Relaxed crystal structures

La2H5 (P4/mmm), relaxed in r2SCAN+rVV10:
{"group": "P4/mmm", "cell": {"a": 3.968, "c": 5.572}, "sites": [["La", "1a", 0, 0, 0], ["La", "1d", 0.5, 0.5, 0.5], ["H", "1c", 0.5, 0.5, 0], ["H", "4i", 0, 0.5, 0.2607]]}

La2H5 (R-3m), relaxed in r2SCAN+rVV10:
{"group": "R-3m", "cell": {"a": 3.968, "c": 19.349}, "sites": [["La", "6c", 0, 0, 0.2524], ["H", "3a", 0, 0, 0], ["H", "6c", 0, 0, 0.1288], ["H", "6c", 0, 0, 0.3818]]}

LaH (R-3m), relaxed in r2SCAN+rVV10:
{"group": "R-3m", "cell": {"a": 3.955, "c": 19.888}, "sites": [["La", "6c", 0, 0, 0.2527], ["H", "6c", 0, 0, 0.373]]}

LaH4 (I4/mmm), relaxed in r2SCAN+rVV10:
{"group": "I4/mmm", "cell": {"a": 3.835, "c": 6.257}, "sites": [["La", "2a", 0, 0, 0], ["H", "4d", 0, 0.5, 0.25], ["H", "4e", 0, 0, 0.4287]]}

La2H5 (P63/mmc), relaxed in r2SCAN+rVV10:
{"group": "P6_3/mmc", "cell": {"a": 3.971, "c": 13.787}, "sites": [["La", "2a", 0, 0, 0], ["La", "2c", "1/3", "2/3", 0.25], ["H", "2d", "1/3", "2/3", 0.75], ["H", "4e", 0, 0, 0.1707], ["H", "4f", "1/3", "2/3", 0.0631]]}

La4H9 (P4/mmm), relaxed in r2SCAN+rVV10:
{"group": "P4/mmm", "cell": {"a": 3.962, "c": 11.315}, "sites": [["La", "1a", 0, 0, 0], ["La", "2h", 0.5, 0.5, 0.2491], ["La", "1b", 0, 0, 0.5], ["H", "1c", 0.5, 0.5, 0], ["H", "4i", 0, 0.5, 0.1291], ["H", "4i", 0, 0.5, 0.3733]]}
